Relaxed structures: P-3m1 CaMg2As2(0001) on F-43m BN(100)

5 cells of CaMg2As2(0001) on 12 of BN(100), with [1-100] along [001]; the film is strained by −0.1% and −3.8% in the plane and +1.2% along its normal. The learned potential PET-MAD placed the film on the substrate, for up to three pairs of terminations. DFT then relaxed up to 6 Å on each side of the interface, with the rest of the substrate held and the rest of the film rigid, and the same atoms of each slab alone.

The strained slab of P-3m1 CaMg2As2(0001) alone (30 As, 15 Ca and 30 Mg atoms), relaxed in r2SCAN+rVV10:
75
Lattice="-5.1061 -5.1061 0 5.1061 -10.2122 0 0 0 33.6" pbc="T T F"
Mg -0.292 -14.328 7.117
Mg 0.729 -10.243 7.117
Mg -2.335 -7.179 7.117
Mg 1.75 -6.158 7.117
Mg -1.313 -3.095 7.117
As -0.994 -11.969 7.787
As 3.091 -10.947 7.787
As 0.027 -7.884 7.787
As -3.037 -4.82 7.787
As 1.048 -3.799 7.787
Ca 1.4 -12.64 9.64
Ca -1.664 -9.576 9.64
Ca 2.421 -8.555 9.64
Ca -0.643 -5.491 9.64
Ca 0.379 -1.406 9.64
As -0.301 -14.34 11.416
As 0.721 -10.255 11.416
As -2.343 -7.191 11.416
As 1.742 -6.17 11.416
As -1.322 -3.106 11.416
Mg -1.003 -11.979 12.255
Mg 3.082 -10.957 12.255
Mg 0.018 -7.894 12.255
Mg -3.046 -4.83 12.255
Mg 1.039 -3.809 12.255
Mg -0.294 -14.332 14.156
Mg 0.727 -10.247 14.156
Mg -2.336 -7.183 14.156
Mg 1.749 -6.162 14.156
Mg -1.315 -3.099 14.156
As -0.996 -11.971 14.995
As 3.088 -10.95 14.995
As 0.025 -7.886 14.995
As -3.039 -4.823 14.995
As 1.046 -3.802 14.995
Ca 1.394 -12.644 16.8
Ca -1.67 -9.581 16.8
Ca 2.415 -8.559 16.8
Ca -0.649 -5.496 16.8
Ca 0.373 -1.411 16.8
As -0.3 -14.339 18.603
As 0.721 -10.254 18.603
As -2.342 -7.19 18.603
As 1.742 -6.169 18.603
As -1.321 -3.105 18.603
Mg -1.003 -11.979 19.442
Mg 3.082 -10.957 19.442
Mg 0.018 -7.894 19.442
Mg -3.046 -4.83 19.442
Mg 1.039 -3.809 19.442
Mg -0.294 -14.332 21.343
Mg 0.727 -10.247 21.343
Mg -2.336 -7.183 21.343
Mg 1.749 -6.162 21.343
Mg -1.315 -3.099 21.343
As -0.996 -11.972 22.182
As 3.089 -10.951 22.182
As 0.025 -7.887 22.182
As -3.038 -4.823 22.182
As 1.046 -3.802 22.182
Ca 1.39 -12.647 23.96
Ca -1.673 -9.583 23.96
Ca 2.411 -8.562 23.96
Ca -0.652 -5.499 23.96
Ca 0.369 -1.414 23.96
As -0.306 -14.34 25.81
As 0.716 -10.255 25.81
As -2.348 -7.192 25.81
As 1.737 -6.17 25.81
As -1.327 -3.107 25.81
Mg -1.01 -11.979 26.483
Mg 3.075 -10.958 26.483
Mg 0.012 -7.894 26.483
Mg -3.052 -4.83 26.483
Mg 1.033 -3.809 26.483
